Relaxed structures from a DFT study of the reaction N-H* + GaMe3 → N-GaMe2* + CH4 (first ligand exchange) on GaN(10-10), with one NH2 on each top Ga and one H on each top N

They can include metastable forms and reference structures, such as a clean host or a free molecule. Learned potentials proposed many of the starting structures, and made any amorphous part.

A slab (C2Ga49H41N60), relaxed in r2SCAN+rVV10 with the first 72 atoms held:
152
Lattice="10.8451 0 0 -4.9375 9.0948 0 0 0 30" pbc="T T F"
H 2.153 0.94 6
H 4.947 2.454 6.001
H 7.739 3.969 6
H -0.313 5.485 6.001
H 2.476 7.003 6
H 5.271 8.517 6.001
H 4.32 0.944 6.148
H 7.113 2.458 6.148
H -0.94 3.975 6.149
H 1.854 5.49 6.149
H 4.644 7.007 6.148
H -3.407 8.523 6.148
N 1.445 0.383 6.471
N 4.237 1.899 6.471
N 7.03 3.414 6.471
N -1.023 4.93 6.472
N 1.769 6.446 6.472
N 4.561 7.962 6.471
H 8.385 1.216 7.479
H 0.332 2.733 7.479
H 3.125 4.248 7.479
H 5.918 5.764 7.479
H -2.135 7.279 7.479
H 0.656 8.796 7.479
Ga 1.394 0.711 8.309
Ga 4.186 2.227 8.309
Ga 6.979 3.743 8.309
Ga -1.074 5.258 8.309
Ga 1.718 6.775 8.31
Ga 4.51 8.29 8.309
N 8.537 0.934 8.448
N 0.484 2.45 8.448
N 3.276 3.966 8.448
N 6.068 5.481 8.448
N -1.985 6.997 8.448
N 0.807 8.513 8.448
Ga 6.809 0.778 9.312
N 3.084 0.95 9.274
Ga -1.244 2.294 9.312
N 5.876 2.466 9.274
Ga 1.548 3.81 9.312
N 8.668 3.982 9.274
Ga 4.341 5.326 9.312
N 0.615 5.498 9.275
Ga -3.712 6.841 9.312
N 3.407 7.013 9.274
Ga -0.92 8.357 9.312
N 6.199 8.529 9.274
N 7.122 0.198 11.127
Ga 2.79 1.514 11.105
N -0.93 1.714 11.127
Ga 5.582 3.03 11.106
N 1.862 3.23 11.127
Ga 8.374 4.546 11.106
N 4.654 4.745 11.127
Ga 0.321 6.062 11.106
N -3.399 6.261 11.127
Ga 3.113 7.577 11.106
N -0.607 7.777 11.128
Ga 5.905 9.093 11.105
Ga 5.421 0.001 12.048
N 1.697 0.198 12.031
Ga 8.213 1.517 12.047
N 4.489 1.714 12.031
Ga 0.16 3.033 12.048
N 7.282 3.229 12.032
Ga 2.952 4.549 12.048
N -0.771 4.745 12.031
Ga 5.745 6.064 12.048
N 2.021 6.261 12.031
Ga -2.309 7.58 12.048
N 4.813 7.777 12.031
Ga 1.401 0.762 13.866
N 8.515 0.955 13.878
Ga 4.189 2.273 13.87
N 0.464 2.47 13.874
Ga 6.971 3.785 13.869
N 3.257 3.985 13.879
Ga -1.075 5.308 13.86
N 6.047 5.5 13.875
Ga 1.72 6.822 13.86
N -2.004 7.02 13.875
Ga 4.509 8.338 13.861
N 0.789 8.535 13.876
Ga 6.813 0.761 14.801
N 3.097 0.962 14.8
Ga 9.608 2.275 14.792
N 5.882 2.472 14.809
Ga 1.556 3.781 14.797
N 8.677 3.986 14.774
Ga 4.353 5.298 14.799
N 0.631 5.499 14.776
Ga 7.138 6.822 14.791
N 3.422 7.014 14.781
Ga -0.914 8.344 14.795
N -4.632 8.537 14.773
Ga -0.01 0.021 16.587
N 7.113 0.205 16.627
Ga 2.828 1.53 16.643
N -0.926 1.721 16.622
N 1.854 3.215 16.634
Ga 8.355 4.568 16.584
N 4.655 4.727 16.636
Ga 0.312 6.096 16.586
N 7.425 6.256 16.615
Ga 3.101 7.606 16.594
N -0.615 7.785 16.618
Ga 5.556 3.001 16.658
N -0.767 4.745 17.446
N 1.712 0.164 17.466
N 7.314 3.201 17.484
Ga 2.955 4.528 17.529
N 2.04 6.235 17.467
N 4.828 7.76 17.456
Ga 8.241 1.468 17.588
N 4.491 1.704 17.622
Ga 0.148 3.032 17.572
Ga 5.739 6.046 17.577
Ga -2.294 7.526 17.576
Ga 0.482 9.077 17.594
H 1.557 0.454 18.43
H 7.168 3.541 18.435
H -0.953 5.132 18.38
H 1.862 6.624 18.401
H 4.635 8.163 18.384
N 8.637 0.737 19.278
N 3.147 3.888 19.343
N -1.979 6.828 19.296
N 0.859 8.298 19.283
N 0.406 2.824 19.435
N 6.051 5.58 19.373
Ga 4.185 2.156 19.542
H 0.129 7.63 19.524
H 7.859 0.19 19.636
H 2.185 3.64 19.64
H -2.786 6.258 19.562
H 5.67 4.699 19.692
H 0.402 1.878 19.799
H 8.891 1.407 19.993
H -0.305 3.327 19.957
H 3.5 4.608 19.967
H 5.777 6.285 20.048
H -1.884 7.533 20.019
H 0.893 8.956 20.053
H 2.165 0.467 20.195
H 6.727 2.835 20.203
C 3.004 0.996 20.65
C 5.793 2.523 20.668
H 3.618 0.247 21.158
H 6.018 1.617 21.238
H 2.584 1.644 21.425
H 5.528 3.283 21.412

A slab (C2Ga49H41N60), relaxed in r2SCAN+rVV10 with the first 72 atoms held:
152
Lattice="10.8451 0 0 -4.9375 9.0948 0 0 0 30" pbc="T T F"
H 2.153 0.94 6
H 4.947 2.454 6.001
H 7.739 3.969 6
H -0.313 5.485 6.001
H 2.476 7.003 6
H 5.271 8.517 6.001
H 4.32 0.944 6.148
H 7.113 2.458 6.148
H -0.94 3.975 6.149
H 1.854 5.49 6.149
H 4.644 7.007 6.148
H -3.407 8.523 6.148
N 1.445 0.383 6.471
N 4.237 1.899 6.471
N 7.03 3.414 6.471
N -1.023 4.93 6.472
N 1.769 6.446 6.472
N 4.561 7.962 6.471
H 8.385 1.216 7.479
H 0.332 2.733 7.479
H 3.125 4.248 7.479
H 5.918 5.764 7.479
H -2.135 7.279 7.479
H 0.656 8.796 7.479
Ga 1.394 0.711 8.309
Ga 4.186 2.227 8.309
Ga 6.979 3.743 8.309
Ga -1.074 5.258 8.309
Ga 1.718 6.775 8.31
Ga 4.51 8.29 8.309
N 8.537 0.934 8.448
N 0.484 2.45 8.448
N 3.276 3.966 8.448
N 6.068 5.481 8.448
N -1.985 6.997 8.448
N 0.807 8.513 8.448
Ga 6.809 0.778 9.312
N 3.084 0.95 9.274
Ga -1.244 2.294 9.312
N 5.876 2.466 9.274
Ga 1.548 3.81 9.312
N 8.668 3.982 9.274
Ga 4.341 5.326 9.312
N 0.615 5.498 9.275
Ga -3.712 6.841 9.312
N 3.407 7.013 9.274
Ga -0.92 8.357 9.312
N 6.199 8.529 9.274
N 7.122 0.198 11.127
Ga 2.79 1.514 11.105
N -0.93 1.714 11.127
Ga 5.582 3.03 11.106
N 1.862 3.23 11.127
Ga 8.374 4.546 11.106
N 4.654 4.745 11.127
Ga 0.321 6.062 11.106
N -3.399 6.261 11.127
Ga 3.113 7.577 11.106
N -0.607 7.777 11.128
Ga 5.905 9.093 11.105
Ga 5.421 0.001 12.048
N 1.697 0.198 12.031
Ga 8.213 1.517 12.047
N 4.489 1.714 12.031
Ga 0.16 3.033 12.048
N 7.282 3.229 12.032
Ga 2.952 4.549 12.048
N -0.771 4.745 12.031
Ga 5.745 6.064 12.048
N 2.021 6.261 12.031
Ga -2.309 7.58 12.048
N 4.813 7.777 12.031
Ga 1.401 0.762 13.866
N 8.515 0.955 13.877
Ga 4.189 2.273 13.87
N 0.464 2.47 13.874
Ga 6.971 3.785 13.868
N 3.257 3.985 13.879
Ga -1.075 5.308 13.86
N 6.047 5.5 13.875
Ga 1.72 6.822 13.86
N -2.004 7.02 13.875
Ga 4.509 8.338 13.861
N 0.789 8.535 13.876
Ga 6.813 0.761 14.801
N 3.097 0.962 14.8
Ga 9.608 2.275 14.792
N 5.882 2.472 14.809
Ga 1.556 3.781 14.797
N 8.677 3.985 14.773
Ga 4.353 5.298 14.8
N 0.631 5.499 14.776
Ga 7.138 6.823 14.79
N 3.422 7.014 14.781
Ga -0.913 8.344 14.796
N -4.632 8.537 14.775
Ga -0.01 0.021 16.589
N 7.114 0.204 16.627
Ga 2.828 1.53 16.643
N -0.927 1.72 16.621
N 1.854 3.216 16.633
Ga 8.355 4.568 16.584
N 4.654 4.725 16.637
Ga 0.312 6.096 16.585
N 7.426 6.257 16.614
Ga 3.101 7.606 16.594
N -0.614 7.785 16.618
Ga 5.556 3 16.659
N -0.767 4.746 17.445
N 1.712 0.165 17.468
N 7.314 3.201 17.483
Ga 2.954 4.527 17.531
N 2.04 6.235 17.467
N 4.829 7.757 17.457
Ga 8.24 1.469 17.587
N 4.491 1.702 17.623
Ga 0.147 3.032 17.57
Ga 5.741 6.042 17.575
Ga -2.294 7.526 17.576
Ga 0.483 9.077 17.594
H 1.558 0.457 18.431
H 7.168 3.545 18.433
H -0.951 5.13 18.38
H 1.861 6.625 18.401
H 4.639 8.153 18.388
N 8.633 0.747 19.282
N 3.141 3.881 19.344
N -1.977 6.833 19.298
N 0.861 8.296 19.281
N 0.404 2.81 19.431
N 6.063 5.56 19.365
Ga 4.184 2.151 19.545
H 0.127 7.634 19.528
H 7.86 0.19 19.634
H 2.181 3.617 19.634
H -2.772 6.247 19.562
H 5.638 4.7 19.685
H 0.334 1.863 19.788
H 8.864 1.425 19.997
H -0.274 3.355 19.954
H 3.478 4.599 19.977
H 5.83 6.276 20.045
H -1.898 7.542 20.018
H 0.908 8.954 20.051
H 2.146 0.488 20.202
H 6.731 2.802 20.197
C 3.001 0.993 20.651
C 5.792 2.518 20.67
H 3.609 0.229 21.142
H 5.998 1.621 21.261
H 2.603 1.639 21.439
H 5.541 3.299 21.394

A slab (C2Ga49H41N60), relaxed in r2SCAN+rVV10 with the first 72 atoms held:
152
Lattice="10.8451 0 0 -4.9375 9.0948 0 0 0 30" pbc="T T F"
H 2.153 0.94 6
H 4.947 2.454 6.001
H 7.739 3.969 6
H -0.313 5.485 6.001
H 2.476 7.002 6
H 5.27 8.517 6.001
H 4.32 0.944 6.148
H 7.113 2.458 6.148
H -0.94 3.975 6.149
H 1.854 5.49 6.149
H 4.644 7.007 6.148
H -3.407 8.523 6.148
N 1.445 0.383 6.471
N 4.237 1.899 6.471
N 7.03 3.414 6.471
N -1.023 4.93 6.472
N 1.769 6.446 6.472
N 4.561 7.962 6.471
H 8.385 1.216 7.479
H 0.332 2.733 7.479
H 3.125 4.248 7.479
H 5.918 5.764 7.479
H -2.136 7.279 7.479
H 0.656 8.796 7.479
Ga 1.394 0.711 8.309
Ga 4.186 2.227 8.309
Ga 6.978 3.742 8.309
Ga -1.074 5.258 8.31
Ga 1.718 6.775 8.31
Ga 4.51 8.29 8.309
N 8.537 0.934 8.448
N 0.484 2.45 8.448
N 3.276 3.966 8.448
N 6.068 5.481 8.448
N -1.985 6.997 8.448
N 0.807 8.513 8.448
Ga 6.809 0.778 9.312
N 3.084 0.95 9.274
Ga -1.244 2.294 9.312
N 5.876 2.466 9.274
Ga 1.548 3.81 9.312
N 8.668 3.982 9.274
Ga 4.341 5.326 9.312
N 0.615 5.498 9.275
Ga -3.712 6.842 9.312
N 3.407 7.013 9.274
Ga -0.92 8.357 9.312
N 6.199 8.529 9.274
N 7.122 0.198 11.128
Ga 2.79 1.514 11.105
N -0.93 1.714 11.127
Ga 5.582 3.03 11.106
N 1.862 3.23 11.127
Ga 8.374 4.546 11.106
N 4.654 4.746 11.127
Ga 0.321 6.062 11.106
N -3.399 6.261 11.127
Ga 3.113 7.577 11.106
N -0.607 7.777 11.128
Ga 5.905 9.093 11.105
Ga 5.421 0.001 12.048
N 1.697 0.198 12.031
Ga 8.213 1.517 12.047
N 4.49 1.714 12.031
Ga 0.16 3.033 12.048
N 7.282 3.229 12.032
Ga 2.952 4.549 12.048
N -0.771 4.745 12.031
Ga 5.744 6.064 12.048
N 2.021 6.261 12.031
Ga -2.309 7.58 12.048
N 4.813 7.777 12.031
Ga 1.386 0.754 13.867
N 8.518 0.954 13.878
Ga 4.186 2.276 13.86
N 0.464 2.469 13.875
Ga 6.98 3.79 13.859
N 3.255 3.988 13.879
Ga -1.075 5.306 13.86
N 6.049 5.503 13.877
Ga 1.725 6.826 13.866
N -2.005 7.019 13.879
Ga 4.512 8.337 13.869
N 0.789 8.534 13.874
Ga 6.817 0.75 14.798
N 3.092 0.955 14.775
Ga -1.231 2.267 14.799
N 5.89 2.468 14.777
Ga 1.552 3.789 14.795
N 8.681 3.982 14.776
Ga 4.347 5.313 14.797
N 0.63 5.505 14.773
Ga 7.136 6.825 14.8
N 3.421 7.025 14.801
Ga -0.911 8.34 14.793
N 6.205 8.536 14.805
N 7.118 0.186 16.633
Ga 2.773 1.533 16.586
N 9.921 1.698 16.632
Ga 5.574 3.063 16.587
N 1.839 3.22 16.629
Ga 8.358 4.573 16.589
N 4.646 4.753 16.623
Ga 0.312 6.09 16.585
N 7.435 6.268 16.625
Ga 3.153 7.596 16.643
N -0.596 7.793 16.624
Ga 5.876 9.066 16.651
N 4.492 1.714 17.447
N -0.761 4.735 17.44
N 1.729 0.163 17.479
Ga 8.222 1.495 17.533
N 7.3 3.202 17.464
N 2.034 6.229 17.465
Ga 5.421 0.007 17.582
Ga 0.142 3.025 17.58
Ga 2.965 4.499 17.569
Ga 5.744 6.05 17.594
Ga -2.273 7.523 17.581
N 4.816 7.768 17.617
H 1.571 0.463 18.44
H 4.312 2.098 18.383
H 7.133 3.586 18.402
H -0.96 5.13 18.37
H 1.875 6.517 18.429
N 8.498 0.908 19.343
N 3.268 3.814 19.305
N 6.132 5.289 19.287
N -1.855 6.801 19.267
N 0.103 2.676 19.431
N 0.743 8.951 19.445
H 5.425 4.605 19.547
Ga 4.517 8.246 19.537
H 2.441 3.305 19.607
H -2.632 6.302 19.689
H 7.57 0.79 19.764
H 9.043 1.632 19.816
H 0.607 1.897 19.834
H 0.862 8.029 19.847
H -1.494 7.456 19.948
H 4.928 0.299 19.962
H 0.279 3.489 20.01
H 3.418 4.529 20.008
H 6.167 5.954 20.051
H -3.737 8.711 20.137
H 2.468 6.587 20.194
C 3.321 7.097 20.644
C 6.148 8.584 20.64
H 3.926 6.332 21.139
H 0.058 0.371 21.262
H 6.282 7.749 21.334
H 2.922 7.743 21.432

A slab (C2Ga49H41N60), relaxed in r2SCAN+rVV10 with the first 72 atoms held:
152
Lattice="10.8451 0 0 -4.9375 9.0948 0 0 0 30" pbc="T T F"
H 2.153 0.94 6
H 4.947 2.454 6.001
H 7.739 3.969 6
H -0.313 5.485 6.001
H 2.476 7.002 6
H 5.27 8.517 6.001
H 4.32 0.944 6.148
H 7.113 2.458 6.148
H -0.94 3.975 6.149
H 1.854 5.49 6.149
H 4.644 7.007 6.148
H -3.407 8.523 6.148
N 1.445 0.383 6.471
N 4.237 1.899 6.471
N 7.03 3.414 6.471
N -1.023 4.93 6.472
N 1.769 6.446 6.472
N 4.561 7.962 6.471
H 8.385 1.216 7.479
H 0.332 2.733 7.479
H 3.125 4.248 7.479
H 5.918 5.764 7.479
H -2.136 7.279 7.479
H 0.656 8.796 7.479
Ga 1.394 0.711 8.309
Ga 4.186 2.227 8.309
Ga 6.978 3.742 8.309
Ga -1.074 5.258 8.31
Ga 1.718 6.775 8.31
Ga 4.51 8.29 8.309
N 8.537 0.934 8.448
N 0.484 2.45 8.448
N 3.276 3.966 8.448
N 6.068 5.481 8.448
N -1.985 6.997 8.448
N 0.807 8.513 8.448
Ga 6.809 0.778 9.312
N 3.084 0.95 9.274
Ga -1.244 2.294 9.312
N 5.876 2.466 9.274
Ga 1.548 3.81 9.312
N 8.668 3.982 9.274
Ga 4.341 5.326 9.312
N 0.615 5.498 9.275
Ga -3.712 6.842 9.312
N 3.407 7.013 9.274
Ga -0.92 8.357 9.312
N 6.199 8.529 9.274
N 7.122 0.198 11.128
Ga 2.79 1.514 11.105
N -0.93 1.714 11.127
Ga 5.582 3.03 11.106
N 1.862 3.23 11.127
Ga 8.374 4.546 11.106
N 4.654 4.746 11.127
Ga 0.321 6.062 11.106
N -3.399 6.261 11.127
Ga 3.113 7.577 11.106
N -0.607 7.777 11.128
Ga 5.905 9.093 11.105
Ga 5.421 0.001 12.048
N 1.697 0.198 12.031
Ga 8.213 1.517 12.047
N 4.49 1.714 12.031
Ga 0.16 3.033 12.048
N 7.282 3.229 12.032
Ga 2.952 4.549 12.048
N -0.771 4.745 12.031
Ga 5.744 6.064 12.048
N 2.021 6.261 12.031
Ga -2.309 7.58 12.048
N 4.813 7.777 12.031
Ga 1.39 0.758 13.86
N 8.52 0.954 13.876
Ga 4.187 2.275 13.862
N 0.462 2.472 13.875
Ga 6.981 3.793 13.863
N 3.258 3.988 13.877
Ga -1.076 5.304 13.866
N 6.052 5.505 13.88
Ga 1.716 6.823 13.861
N -2.005 7.016 13.879
Ga 4.511 8.336 13.865
N 0.787 8.535 13.875
Ga 6.82 0.759 14.794
N 3.094 0.951 14.776
Ga 9.608 2.272 14.805
N 5.89 2.472 14.78
Ga 1.555 3.791 14.793
N 8.678 3.988 14.792
Ga 4.35 5.308 14.799
N 0.626 5.505 14.789
Ga -3.702 6.82 14.809
N 3.413 7.015 14.782
Ga -0.912 8.335 14.793
N -4.631 8.532 14.783
Ga 10.83 0.018 16.605
N 7.111 0.193 16.621
Ga 2.768 1.533 16.587
N 9.912 1.717 16.626
Ga 5.591 3.058 16.595
N 1.861 3.234 16.617
Ga 8.361 4.548 16.617
N 4.664 4.751 16.627
Ga 0.313 6.077 16.608
N -3.392 6.255 16.646
Ga 3.11 7.598 16.603
N -0.607 7.778 16.63
N 4.495 1.707 17.446
Ga 5.428 0.004 17.531
N 1.719 0.169 17.486
N 7.302 3.185 17.496
N -0.752 4.713 17.484
N 2.036 6.227 17.495
N 4.827 7.75 17.457
Ga 8.242 1.45 17.638
Ga 0.186 2.986 17.585
Ga 2.986 4.501 17.58
Ga 5.756 6.049 17.598
Ga -2.293 7.55 17.596
H 1.481 0.548 18.412
H 4.266 2.041 18.388
H 7.093 3.543 18.436
H -0.879 5.042 18.441
H 4.584 8.171 18.374
H 1.899 6.533 18.46
N 8.55 0.666 19.276
N 0.579 2.363 19.311
N 3.337 3.826 19.311
N 6.081 5.475 19.368
N -1.831 7.035 19.366
N 0.658 8.789 19.435
H 1.496 2.68 19.619
H 4.318 3.929 19.554
H 0.173 7.911 19.645
H 9.385 1.031 19.723
H -2.206 6.139 19.658
H 6.755 6.096 19.804
H 5.006 0.395 19.882
H 5.25 5.574 19.944
H -0.086 2.6 20.038
H 2.833 4.305 20.053
H 3.338 6.605 20.067
H -2.132 7.696 20.076
Ga 2.408 8.985 20.533
C 2.902 7.1 20.94
H 2.047 6.505 21.278
H 6.345 2.022 21.586
H 3.653 7.061 21.734
C 6.774 1.1 21.99
H 7.625 1.391 22.611
H 6.033 0.642 22.65
